Relaxed structures from a DFT study of one He atom in amorphous SiO2 of low density

They can include metastable forms, forms that only their symmetry keeps from distorting, and reference structures, such as a clean host or a free molecule. Many lattices were held, and may come from another functional. Learned potentials proposed many of the starting structures, and made any amorphous part.

A cell of the film with one added He (1 He, 72 O and 36 Si atoms), relaxed in r2SCAN+rVV10:
109
Lattice="12.6219 -0.3229 -0.1743 -0.3247 11.9577 0.0603 -0.176 0.0617 12.094" pbc="T T T"
O 9.45 7.751 -0.005
Si 10.417 6.434 0.163
O 2.932 3.043 0.406
O 9.649 5.135 0.75
Si 9.001 9.175 0.658
O 4.268 0.298 0.772
O 8.841 0.612 1.033
O 4.865 4.72 1.021
O 11.662 6.87 1.08
Si 8.231 4.513 1.154
O 0.006 10.108 1.23
Si 1.382 10.947 1.175
Si 5.988 9.131 1.337
O 7.596 9.035 1.456
Si 3.591 3.887 1.61
O 10.066 9.614 1.776
O 2.696 10.211 1.84
O 8.407 3.063 1.862
O 1.451 0.319 2.044
O 7.615 5.633 2.149
O 5.29 7.867 2.067
O 5.391 10.461 2.067
Si 3.966 11.226 2.107
O 2.521 4.934 2.172
Si 8.943 1.595 2.32
Si 11.559 9.724 2.302
Si 12.329 7.023 2.533
O 1.316 7.189 2.631
O 4.045 2.875 2.787
O 10.468 1.729 2.858
O 11.963 8.447 3.18
Si 2.263 6.054 3.296
O 11.707 11.008 3.258
O 4.067 -0.01 3.467
Si 0.763 0.249 3.521
O 11.692 5.938 3.525
O 8.107 0.97 3.564
O 6.14 4.13 3.586
Si 5.035 7.519 3.636
Si 7.113 5.391 3.651
O 3.663 6.678 3.8
O 0.297 1.694 4.017
Si 5.057 3.064 4.03
Si 11.456 1.999 4.109
O 6.297 6.667 4.201
O 11.749 3.555 4.295
O 5.779 1.679 4.405
O 1.416 5.361 4.503
O 4.976 8.873 4.492
O 8.393 4.997 4.557
O 1.447 11.515 4.645
Si -0.196 5.295 4.748
Si 7.042 0.736 4.753
O 6.271 11.145 4.928
Si 2.993 11.864 4.979
O 4.279 3.58 5.352
O 10.816 1.46 5.518
Si 5.232 10.058 5.547
O 3.287 1.248 5.816
O 3.787 10.745 5.833
Si 8.428 4.588 6.114
O 12.123 5.434 6.084
O 7.535 1.206 6.24
O 9.669 3.635 6.473
O 7.089 3.764 6.507
Si 3.921 2.542 6.55
Si 10.642 2.382 6.842
O 8.456 5.985 6.914
O 5.813 9.459 6.915
Si 6.867 2.327 7.234
O 12.068 3.047 7.253
O 5.265 2.125 7.382
O 2.866 3.256 7.526
Si 12.293 4.646 7.481
O 10.051 1.596 8.128
O 1.167 5.207 8.186
Si 7.781 6.441 8.303
O 7.512 8.038 8.341
Si 6.116 8.874 8.375
O 11.171 5.198 8.482
O 6.349 5.699 8.49
Si 2.536 4.46 8.555
O 3.728 5.544 8.588
O 7.602 2.293 8.68
O 4.941 7.864 8.883
Si 5.012 6.276 9.208
Si 9.085 2.112 9.341
O 6.225 10.096 9.42
O 8.776 5.965 9.466
Si 10.121 5.096 9.69
O 9.668 3.534 9.91
O 2.351 3.83 10.028
He 12.088 0.257 10.059
O 9.026 1.01 10.528
O 3.213 1.405 10.54
O 4.067 11.068 10.599
O 5.18 6.023 10.808
Si 5.581 10.551 10.824
O 4.84 3.433 10.889
O 10.853 5.885 10.894
Si 3.287 2.942 10.981
Si 3.418 0.066 11.396
O 6.5 11.745 11.445
Si 8.415 0.018 11.661
Si 5.476 4.697 11.698
O 8.743 10.471 11.682
O 5.491 9.284 11.845
O 1.626 11.374 11.75
O 7.054 4.458 11.97

A cell of the film with one added He (1 He, 72 O and 36 Si atoms), relaxed in r2SCAN+rVV10:
109
Lattice="12.6219 -0.3229 -0.1743 -0.3247 11.9577 0.0603 -0.176 0.0617 12.094" pbc="T T T"
O 9.453 7.755 -0.011
Si 10.417 6.435 0.155
He 12.265 2.84 0.358
O 2.927 3.048 0.408
O 9.646 5.136 0.738
Si 9.005 9.179 0.65
O 4.266 0.301 0.775
O 8.848 0.612 1.031
O 4.862 4.723 1.02
O 11.662 6.866 1.074
Si 8.232 4.511 1.151
O 0.019 10.092 1.243
Si 1.39 10.937 1.182
Si 5.994 9.138 1.335
O 7.602 9.04 1.452
Si 3.587 3.892 1.61
O 10.071 9.625 1.763
O 2.708 10.205 1.842
O 8.415 3.063 1.86
O 1.455 0.309 2.048
O 7.618 5.632 2.147
O 5.296 7.874 2.064
O 5.401 10.47 2.068
Si 3.973 11.228 2.109
O 2.518 4.942 2.169
Si 8.949 1.594 2.318
Si 11.56 9.717 2.305
Si 12.323 7.017 2.53
O 1.312 7.197 2.633
O 4.04 2.881 2.788
O 10.473 1.728 2.858
O 11.94 8.433 3.184
Si 2.263 6.062 3.292
O 11.713 10.998 3.264
O 4.069 -0.01 3.47
Si 0.767 0.24 3.525
O 11.692 5.922 3.515
O 8.11 0.97 3.56
O 6.14 4.131 3.584
Si 7.114 5.392 3.649
Si 5.038 7.524 3.632
O 3.664 6.687 3.793
O 0.301 1.686 4.018
Si 5.057 3.065 4.028
Si 11.461 1.994 4.11
O 6.298 6.668 4.197
O 11.763 3.548 4.299
O 5.781 1.68 4.398
O 1.422 5.368 4.503
O 4.981 8.876 4.49
O 8.393 4.998 4.556
Si -0.19 5.292 4.746
O 1.451 11.509 4.651
Si 7.045 0.739 4.75
O 6.275 11.147 4.929
Si 2.997 11.862 4.983
O 4.281 3.578 5.353
O 10.818 1.459 5.518
Si 5.238 10.059 5.548
O 3.288 1.246 5.82
O 3.793 10.745 5.837
Si 8.429 4.59 6.114
O 12.124 5.435 6.079
O 7.538 1.211 6.236
O 9.67 3.636 6.472
O 7.09 3.768 6.509
Si 3.923 2.542 6.552
Si 10.644 2.383 6.84
O 8.457 5.988 6.913
O 5.819 9.457 6.914
Si 6.87 2.329 7.233
O 12.069 3.05 7.252
O 5.268 2.124 7.382
O 2.87 3.257 7.529
Si 12.294 4.648 7.477
O 10.056 1.596 8.127
O 1.168 5.209 8.182
Si 7.781 6.443 8.302
O 7.514 8.04 8.345
Si 6.118 8.876 8.376
O 11.171 5.204 8.475
O 6.348 5.702 8.487
Si 2.536 4.462 8.556
O 3.727 5.547 8.589
O 7.606 2.292 8.678
O 4.943 7.866 8.884
Si 5.013 6.277 9.207
Si 9.09 2.113 9.338
O 6.223 10.101 9.418
O 8.776 5.964 9.465
Si 10.123 5.098 9.685
O 9.674 3.535 9.904
O 2.347 3.832 10.028
O 9.033 1.013 10.527
O 3.199 1.406 10.546
O 4.068 11.077 10.599
O 5.182 6.021 10.807
Si 5.582 10.559 10.822
O 4.835 3.431 10.89
O 10.856 5.888 10.887
Si 3.28 2.944 10.983
Si 3.414 0.067 11.399
O 6.503 11.753 11.442
Si 8.418 0.021 11.658
Si 5.474 4.695 11.697
O 8.742 10.474 11.673
O 5.493 9.293 11.844
O 1.625 11.369 11.755
O 7.05 4.452 11.971

A cell of the film with one added He (1 He, 72 O and 36 Si atoms), relaxed in r2SCAN+rVV10:
109
Lattice="12.6219 -0.3229 -0.1743 -0.3247 11.9577 0.0603 -0.176 0.0617 12.094" pbc="T T T"
O 9.45 7.753 -0.01
Si 10.415 6.434 0.158
O 2.924 3.049 0.407
O 9.645 5.136 0.744
Si 9.001 9.177 0.651
O 4.263 0.3 0.774
O 8.844 0.611 1.031
O 4.861 4.722 1.021
O 11.661 6.868 1.075
Si 8.229 4.511 1.152
O 0.012 10.097 1.238
Si 1.384 10.94 1.179
Si 5.989 9.135 1.335
O 7.596 9.037 1.451
Si 3.585 3.892 1.61
O 10.066 9.621 1.766
O 2.701 10.206 1.841
O 8.409 3.062 1.86
O 1.451 0.311 2.047
O 7.614 5.632 2.148
O 5.291 7.871 2.065
O 5.395 10.466 2.067
Si 3.967 11.227 2.108
O 2.516 4.942 2.169
Si 8.945 1.594 2.318
Si 11.556 9.719 2.303
Si 12.322 7.019 2.531
O 1.311 7.196 2.634
O 4.037 2.88 2.788
O 10.469 1.729 2.858
O 11.943 8.438 3.183
Si 2.261 6.061 3.294
O 11.707 11.001 3.261
O 4.065 -0.012 3.469
Si 0.763 0.242 3.524
O 11.689 5.927 3.518
O 8.107 0.969 3.56
O 6.137 4.13 3.584
Si 7.111 5.391 3.649
Si 5.035 7.521 3.634
O 3.661 6.685 3.796
O 0.296 1.687 4.02
Si 5.054 3.064 4.028
Si 11.457 1.996 4.11
O 6.295 6.667 4.198
O 11.757 3.55 4.297
O 5.778 1.678 4.397
O 1.417 5.366 4.503
O 4.978 8.875 4.491
O 8.39 4.996 4.557
O 1.446 11.509 4.649
Si -0.195 5.293 4.746
Si 7.041 0.738 4.75
O 6.271 11.146 4.929
Si 2.993 11.861 4.981
O 4.278 3.577 5.352
O 10.813 1.46 5.518
Si 5.234 10.058 5.548
O 3.285 1.245 5.817
O 3.788 10.744 5.835
Si 8.425 4.59 6.114
O 12.121 5.434 6.08
O 7.535 1.211 6.236
O 9.666 3.636 6.474
O 7.086 3.767 6.509
Si 3.92 2.54 6.551
Si 10.64 2.382 6.841
O 8.454 5.988 6.912
O 5.814 9.457 6.915
Si 6.866 2.328 7.232
O 12.066 3.049 7.252
O 5.265 2.122 7.381
O 2.867 3.256 7.528
Si 12.292 4.647 7.478
O 10.053 1.596 8.128
O 1.167 5.207 8.18
Si 7.78 6.443 8.302
O 7.511 8.04 8.345
Si 6.114 8.875 8.377
O 11.171 5.201 8.479
O 6.348 5.701 8.489
Si 2.535 4.461 8.554
O 3.726 5.546 8.587
O 7.602 2.291 8.678
O 4.94 7.865 8.885
Si 5.011 6.276 9.208
Si 9.086 2.112 9.339
O 6.221 10.099 9.419
O 8.776 5.966 9.464
Si 10.121 5.097 9.687
O 9.669 3.535 9.906
O 2.347 3.833 10.028
O 9.028 1.011 10.527
O 3.2 1.406 10.545
O 4.064 11.074 10.599
O 5.18 6.02 10.807
Si 5.578 10.556 10.823
O 4.834 3.431 10.891
O 10.854 5.885 10.891
Si 3.279 2.944 10.982
Si 3.412 0.067 11.398
O 6.499 11.749 11.444
Si 8.414 0.019 11.658
Si 5.473 4.695 11.698
O 8.74 10.472 11.675
He 2.515 7.416 11.809
O 5.486 9.29 11.844
O 1.622 11.37 11.753
O 7.05 4.454 11.97

A cell of the film with one added He (1 He, 72 O and 36 Si atoms), relaxed in r2SCAN+rVV10:
109
Lattice="12.6219 -0.3229 -0.1743 -0.3247 11.9577 0.0603 -0.176 0.0617 12.094" pbc="T T T"
O 9.452 7.752 -0.009
Si 10.418 6.433 0.16
O 2.927 3.046 0.406
O 9.647 5.136 0.746
Si 9.004 9.176 0.653
O 4.266 0.3 0.775
O 8.848 0.611 1.03
O 4.86 4.724 1.022
O 11.662 6.868 1.078
Si 8.231 4.512 1.154
O 0.012 10.1 1.236
Si 1.386 10.942 1.178
Si 5.992 9.134 1.335
O 7.599 9.038 1.452
Si 3.586 3.89 1.609
O 10.069 9.619 1.769
O 2.702 10.207 1.839
O 8.41 3.062 1.86
O 1.454 0.312 2.048
O 5.296 7.869 2.065
O 5.396 10.465 2.067
Si 3.969 11.226 2.108
O 2.514 4.936 2.17
O 7.617 5.633 2.151
Si 8.947 1.594 2.318
Si 11.56 9.72 2.303
Si 12.327 7.02 2.532
O 1.315 7.195 2.634
O 4.041 2.878 2.786
O 10.471 1.731 2.858
O 11.951 8.44 3.183
Si 2.264 6.057 3.294
O 11.709 11.002 3.26
O 4.066 -0.013 3.468
Si 0.765 0.243 3.525
O 11.693 5.93 3.521
O 8.11 0.967 3.56
O 6.14 4.13 3.585
Si 5.038 7.519 3.633
Si 7.114 5.391 3.651
O 3.667 6.677 3.792
O 0.299 1.688 4.02
Si 5.057 3.063 4.027
Si 11.459 1.997 4.11
O 6.299 6.667 4.2
O 11.759 3.551 4.297
O 5.78 1.677 4.396
O 1.421 5.366 4.504
O 4.976 8.872 4.49
O 8.393 4.994 4.558
O 1.448 11.509 4.649
Si 7.043 0.736 4.749
Si -0.192 5.294 4.748
O 6.272 11.144 4.927
Si 2.994 11.86 4.981
O 4.281 3.575 5.351
O 10.816 1.461 5.518
Si 5.234 10.056 5.546
O 3.287 1.244 5.817
O 3.79 10.743 5.835
Si 8.428 4.589 6.116
O 12.124 5.435 6.082
O 7.537 1.208 6.235
He 1.962 8.109 6.161
O 9.67 3.637 6.477
O 7.089 3.765 6.51
Si 3.923 2.538 6.55
Si 10.644 2.383 6.841
O 8.455 5.987 6.913
O 5.816 9.456 6.913
Si 6.869 2.326 7.232
O 12.07 3.049 7.253
O 5.267 2.12 7.38
O 2.87 3.254 7.527
Si 12.296 4.647 7.479
O 10.057 1.595 8.128
O 1.171 5.208 8.18
Si 7.783 6.443 8.303
O 7.514 8.04 8.344
Si 6.116 8.875 8.375
O 11.176 5.201 8.481
O 6.352 5.701 8.492
Si 2.538 4.46 8.553
O 3.731 5.544 8.585
O 7.605 2.288 8.677
O 4.942 7.864 8.882
Si 5.013 6.276 9.208
Si 9.089 2.111 9.339
O 6.222 10.099 9.417
O 8.781 5.967 9.464
Si 10.124 5.096 9.687
O 9.671 3.535 9.905
O 2.351 3.832 10.027
O 9.032 1.011 10.527
O 3.207 1.406 10.543
O 4.067 11.073 10.6
O 5.178 6.023 10.808
Si 5.581 10.555 10.822
O 4.838 3.432 10.892
O 10.856 5.884 10.893
Si 3.283 2.944 10.982
Si 3.415 0.067 11.398
O 6.503 11.749 11.443
Si 8.418 0.019 11.659
Si 5.473 4.698 11.699
O 8.744 10.472 11.676
O 5.492 9.289 11.843
O 1.624 11.373 11.752
O 7.05 4.458 11.973

A cell of the film with one added He (1 He, 72 O and 36 Si atoms), relaxed in r2SCAN+rVV10:
109
Lattice="12.6219 -0.3229 -0.1743 -0.3247 11.9577 0.0603 -0.176 0.0617 12.094" pbc="T T T"
O 9.459 7.759 -0.019
Si 10.422 6.44 0.152
O 2.929 3.053 0.404
Si 9.008 9.183 0.643
O 9.649 5.143 0.735
O 4.271 0.305 0.768
He 12.258 3.331 0.792
O 8.849 0.616 1.024
O 4.865 4.727 1.018
Si 8.234 4.517 1.146
O 11.665 6.874 1.072
O 0.021 10.099 1.234
Si 1.393 10.943 1.174
Si 5.997 9.142 1.327
O 7.604 9.042 1.442
Si 3.589 3.897 1.607
O 10.074 9.627 1.758
O 2.71 10.212 1.836
O 8.416 3.068 1.853
O 1.459 0.316 2.039
O 7.62 5.637 2.143
O 5.298 7.878 2.057
O 5.405 10.474 2.06
Si 3.976 11.233 2.102
O 2.519 4.948 2.163
Si 8.95 1.599 2.311
Si 11.563 9.724 2.297
Si 12.327 7.026 2.527
O 1.316 7.204 2.63
O 4.041 2.887 2.787
O 10.473 1.733 2.853
O 11.947 8.444 3.18
Si 2.266 6.068 3.288
O 11.714 11.007 3.254
O 4.073 -0.006 3.463
Si 0.77 0.249 3.516
O 11.695 5.932 3.512
O 8.112 0.974 3.554
O 6.141 4.138 3.582
Si 7.117 5.398 3.645
Si 5.041 7.529 3.625
O 3.669 6.69 3.788
O 0.304 1.694 4.01
Si 5.059 3.071 4.026
Si 11.464 2.001 4.103
O 6.302 6.676 4.191
O 11.764 3.555 4.29
O 5.784 1.686 4.394
O 1.424 5.374 4.498
O 4.983 8.883 4.481
O 8.395 5.003 4.552
O 1.453 11.516 4.641
Si 7.048 0.744 4.745
Si -0.188 5.299 4.74
O 6.276 11.153 4.925
Si 2.999 11.866 4.975
O 4.284 3.582 5.352
O 10.823 1.465 5.511
Si 5.239 10.063 5.541
O 3.293 1.249 5.812
O 3.793 10.747 5.829
Si 8.432 4.594 6.109
O 12.127 5.44 6.074
O 7.544 1.216 6.23
Si 3.928 2.542 6.548
O 9.673 3.64 6.467
O 7.093 3.772 6.505
Si 10.649 2.388 6.834
O 8.462 5.991 6.91
O 5.821 9.458 6.906
Si 6.875 2.332 7.227
O 12.074 3.054 7.245
O 5.274 2.123 7.376
O 2.875 3.254 7.528
Si 12.301 4.653 7.471
O 10.062 1.601 8.122
O 1.178 5.212 8.17
Si 7.789 6.448 8.3
O 7.519 8.044 8.339
Si 6.121 8.878 8.369
Si 2.543 4.464 8.549
O 11.182 5.207 8.474
O 6.359 5.704 8.491
O 3.737 5.546 8.58
O 7.612 2.296 8.672
O 4.947 7.867 8.877
Si 5.018 6.279 9.204
Si 9.096 2.118 9.333
O 6.226 10.104 9.409
O 8.789 5.974 9.46
Si 10.132 5.103 9.682
O 9.68 3.541 9.9
O 2.35 3.84 10.024
O 9.039 1.019 10.522
O 3.203 1.413 10.541
O 4.072 11.084 10.591
O 5.181 6.027 10.804
Si 5.586 10.564 10.813
O 4.838 3.436 10.887
O 10.865 5.89 10.887
Si 3.283 2.95 10.979
Si 3.419 0.072 11.392
O 6.508 11.757 11.432
Si 8.422 0.026 11.651
Si 5.476 4.701 11.694
O 8.747 10.478 11.667
O 1.631 11.372 11.747
O 5.494 9.298 11.836
O 7.053 4.46 11.965

A cell of the film with one added He (1 He, 72 O and 36 Si atoms), relaxed in r2SCAN+rVV10:
109
Lattice="12.6219 -0.3229 -0.1743 -0.3247 11.9577 0.0603 -0.176 0.0617 12.094" pbc="T T T"
O 9.457 7.758 -0.018
Si 10.421 6.439 0.152
O 2.927 3.053 0.404
Si 9.008 9.182 0.644
He 12.241 3.347 0.715
O 9.649 5.141 0.736
O 4.271 0.308 0.769
O 8.853 0.615 1.024
O 4.863 4.728 1.02
Si 8.234 4.516 1.147
O 11.665 6.874 1.072
O 0.02 10.102 1.233
Si 1.392 10.946 1.173
Si 5.997 9.141 1.328
O 7.604 9.042 1.444
Si 3.588 3.896 1.608
O 10.074 9.626 1.758
O 2.709 10.213 1.835
O 8.416 3.066 1.853
O 1.459 0.318 2.04
O 7.622 5.636 2.145
O 5.299 7.877 2.058
O 5.403 10.473 2.06
Si 3.976 11.233 2.102
O 2.518 4.946 2.166
Si 8.952 1.598 2.311
Si 11.564 9.725 2.297
Si 12.327 7.026 2.527
O 1.316 7.203 2.628
O 4.041 2.886 2.786
O 10.475 1.733 2.853
O 11.95 8.445 3.178
Si 2.266 6.067 3.289
O 11.714 11.008 3.253
O 4.073 -0.006 3.463
Si 0.77 0.249 3.517
O 11.695 5.934 3.513
O 8.113 0.972 3.553
O 6.141 4.136 3.581
Si 7.117 5.396 3.646
Si 5.042 7.527 3.626
O 3.668 6.69 3.788
O 0.304 1.694 4.013
Si 5.06 3.069 4.025
Si 11.464 2.002 4.104
O 6.302 6.673 4.193
O 11.764 3.556 4.29
O 5.786 1.684 4.393
O 1.423 5.375 4.499
O 4.984 8.881 4.482
O 8.395 5 4.554
O 1.454 11.515 4.641
Si 7.049 0.743 4.744
Si -0.189 5.3 4.741
O 6.277 11.151 4.924
Si 3 11.866 4.975
O 4.286 3.58 5.352
O 10.821 1.467 5.511
Si 5.241 10.062 5.541
O 3.292 1.249 5.814
O 3.795 10.747 5.829
Si 8.431 4.594 6.112
O 12.126 5.44 6.075
O 7.545 1.215 6.229
Si 3.929 2.541 6.549
O 9.673 3.642 6.472
O 7.093 3.771 6.507
Si 10.649 2.388 6.835
O 8.459 5.993 6.91
O 5.823 9.458 6.907
Si 6.876 2.33 7.228
O 12.075 3.054 7.245
O 5.275 2.12 7.376
O 2.879 3.255 7.53
Si 12.302 4.652 7.471
O 10.064 1.6 8.123
O 1.179 5.212 8.168
Si 7.789 6.448 8.301
O 7.519 8.045 8.342
Si 6.122 8.88 8.37
O 11.184 5.205 8.476
O 6.358 5.705 8.494
Si 2.543 4.465 8.551
O 3.736 5.547 8.586
O 7.613 2.293 8.673
O 4.947 7.869 8.879
Si 5.019 6.282 9.207
Si 9.097 2.116 9.334
O 6.226 10.106 9.41
O 8.789 5.972 9.46
Si 10.133 5.101 9.682
O 9.679 3.54 9.9
O 2.347 3.839 10.025
O 9.04 1.016 10.522
O 3.207 1.414 10.54
O 4.072 11.083 10.593
O 5.183 6.031 10.808
Si 5.586 10.564 10.815
O 4.835 3.442 10.887
O 10.865 5.889 10.888
Si 3.281 2.951 10.979
Si 3.42 0.074 11.393
O 6.508 11.757 11.435
Si 8.423 0.025 11.652
Si 5.475 4.704 11.696
O 8.748 10.477 11.667
O 1.63 11.377 11.747
O 5.496 9.297 11.836
O 7.052 4.46 11.968

A cell of the film with one added He (1 He, 72 O and 36 Si atoms), relaxed in r2SCAN+rVV10:
109
Lattice="12.0063 -0.0987 -0.417 -0.0958 12.1549 0.129 -0.4126 0.1279 12.502" pbc="T T T"
O 10.19 1.203 -0.216
O 7.911 2.515 -0.08
Si 7.578 4.074 -0.041
O 1.873 4.346 0.012
Si 10.812 10.12 0.099
O 11.821 11.395 0.118
O 1.625 7.008 0.288
O 11.698 8.779 0.272
O 7.886 12.045 0.282
O 8.913 4.932 0.351
O 0.762 1.865 0.489
Si 0.587 3.475 0.501
Si 1.278 8.53 0.708
O 7.238 9.526 0.697
Si 7.128 7.915 0.771
O 6.456 4.314 1.106
O 9.69 10.315 1.25
Si 8.12 10.764 1.258
O 8.513 7.331 1.401
Si 9.115 5.853 1.682
O 5.868 7.526 1.717
O 0.205 3.984 1.969
O 10.666 5.963 2.09
O 1.807 8.687 2.228
Si 6.728 4.466 2.692
O 8.221 5.134 2.847
O 7.693 11.123 2.789
Si -0.018 5.228 2.959
O 1.249 6.225 3.028
Si 5.298 7.028 3.154
O 3.714 7.223 3.245
O 5.597 5.436 3.302
Si 2.145 7.546 3.333
O 6.723 2.998 3.361
O 8.554 1.089 4.008
O 11.756 4.449 3.98
Si 8.331 11.612 4.206
He -0.128 1.114 4.422
O 6.036 7.862 4.35
O 9.694 10.739 4.4
Si 7.523 2.244 4.544
O 8.661 8.253 4.492
O 11.307 8.594 4.68
O 1.802 8.082 4.819
Si 9.865 9.24 5.009
Si 7.359 7.583 5.237
O 8.317 3.38 5.351
Si 11.405 5.01 5.443
O 7.397 5.967 5.385
O 6.447 1.53 5.519
O 9.871 5.459 5.513
O 7.445 11.33 5.559
Si 0.552 7.972 5.842
Si 8.439 4.867 5.935
O 0.288 6.411 6.166
Si 6.512 0.11 6.294
O 4.987 11.516 6.302
O 11.625 3.816 6.481
O 9.771 9.326 6.627
O 7.399 8.203 6.754
O 3.272 9.578 7.114
O 2.557 12.131 7.195
O 0.885 8.65 7.275
Si 3.802 11.086 7.291
O 8.226 4.741 7.54
Si 8.816 8.421 7.558
O 6.922 0.434 7.845
O 1.356 2.207 7.832
O 9.517 6.982 7.836
O 10.797 1.675 7.881
Si -0.071 2.931 8.105
Si 2.231 8.851 8.138
Si 1.852 0.73 8.258
Si 8.76 5.793 8.642
O 2.858 7.446 8.66
Si 11.123 0.37 8.808
O 4.416 11.127 8.788
O 0.425 12.027 8.781
O 9.806 11.479 8.911
O 8.671 9.097 8.989
Si 6.956 0.342 9.475
O 2.902 0.89 9.498
O -0.003 3.772 9.475
O 7.614 6.514 9.503
O 1.971 9.744 9.492
O 9.743 4.997 9.612
O 5.062 6.539 9.791
Si 8.885 10.459 9.784
O 7.377 11.01 9.98
Si 4.038 12.078 10.045
Si 11.197 4.59 10.105
Si 3.598 7.112 10.068
O 5.525 0.697 10.185
O 11.434 0.856 10.315
O 8.024 1.288 10.272
Si 6.443 6.321 10.583
O 0.122 5.988 10.779
O 2.772 6.019 10.911
O 3.676 8.465 10.972
Si 2.684 9.748 10.977
O 6.551 4.782 11.091
O 9.609 10.186 11.189
O 3.532 11.107 11.232
O 10.999 3.819 11.513
Si 1.417 5.916 11.759
O 6.535 7.383 11.803
Si 11.283 0.865 11.917
Si 8.214 1.31 11.903
O 1.6 9.644 12.16

A cell of the film with one added He (1 He, 72 O and 36 Si atoms), relaxed in r2SCAN+rVV10:
109
Lattice="12.0063 -0.0987 -0.417 -0.0958 12.1549 0.129 -0.4126 0.1279 12.502" pbc="T T T"
O 10.184 1.207 -0.217
O 7.909 2.525 -0.07
Si 7.572 4.083 -0.031
O 1.875 4.346 0.025
Si 10.8 10.122 0.107
O 11.81 11.396 0.123
O 1.616 7.007 0.296
O 11.686 8.78 0.28
O 7.879 12.055 0.293
O 8.906 4.944 0.359
O 0.755 1.865 0.498
Si 0.584 3.476 0.506
Si 1.266 8.53 0.716
O 7.229 9.535 0.708
Si 7.123 7.925 0.781
O 6.451 4.32 1.115
O 9.681 10.321 1.26
Si 8.112 10.773 1.268
O 8.509 7.343 1.411
Si 9.109 5.864 1.69
O 5.864 7.53 1.725
O 0.193 3.99 1.969
O 10.661 5.972 2.096
O 1.794 8.689 2.235
Si 6.723 4.473 2.702
O 7.685 11.131 2.799
O 8.214 5.146 2.855
Si -0.026 5.232 2.963
O 1.245 6.224 3.035
Si 5.29 7.032 3.162
O 3.707 7.23 3.25
O 5.589 5.441 3.31
Si 2.137 7.548 3.34
O 6.721 3.005 3.371
O 8.549 1.095 4.021
O 11.744 4.451 3.981
Si 8.325 11.618 4.217
O 6.028 7.866 4.358
O 9.688 10.743 4.406
O 8.653 8.257 4.501
Si 7.517 2.248 4.555
O 11.298 8.594 4.692
O 1.793 8.083 4.826
Si 9.857 9.244 5.018
Si 7.35 7.587 5.245
O 8.309 3.384 5.365
Si 11.395 5.01 5.445
O 7.387 5.971 5.395
O 6.437 1.532 5.525
O 9.863 5.466 5.518
O 7.439 11.335 5.57
Si 8.432 4.872 5.945
Si 0.545 7.97 5.85
O 0.283 6.408 6.17
Si 6.502 0.114 6.302
O 4.979 11.516 6.311
O 11.608 3.812 6.479
O 9.759 9.338 6.635
O 7.389 8.208 6.762
O 3.268 9.572 7.126
O 2.545 12.122 7.198
O 0.879 8.646 7.285
Si 3.794 11.082 7.3
O 8.226 4.75 7.55
Si 8.806 8.431 7.564
O 1.341 2.201 7.822
O 9.512 6.995 7.842
O 6.908 0.441 7.855
O 10.784 1.677 7.889
Si -0.082 2.929 8.103
Si 2.223 8.847 8.149
Si 1.837 0.725 8.256
Si 8.763 5.803 8.651
O 2.849 7.444 8.677
Si 11.113 0.372 8.815
He 4.811 3.288 8.795
O 4.404 11.129 8.798
O 0.41 12.025 8.78
O 9.792 11.486 8.926
O 8.652 9.106 8.995
Si 6.939 0.35 9.485
O 2.883 0.891 9.498
O -0.003 3.772 9.47
O 7.619 6.519 9.518
O 1.961 9.744 9.5
O 9.753 5.01 9.614
O 5.065 6.556 9.797
Si 8.869 10.464 9.796
O 7.362 11.018 9.994
Si 11.205 4.593 10.103
Si 3.598 7.118 10.082
Si 4.021 12.083 10.05
O 5.508 0.703 10.194
O 11.435 0.858 10.32
O 8.006 1.299 10.28
Si 6.443 6.33 10.592
O 0.138 5.985 10.779
O 2.785 6.021 10.935
O 3.671 8.474 10.982
Si 2.672 9.752 10.985
O 6.543 4.791 11.101
O 9.593 10.184 11.2
O 3.512 11.115 11.24
O 11.004 3.82 11.51
Si 1.423 5.915 11.771
O 6.533 7.392 11.812
Si 11.277 0.867 11.922
Si 8.206 1.318 11.909
O 1.588 9.643 12.167
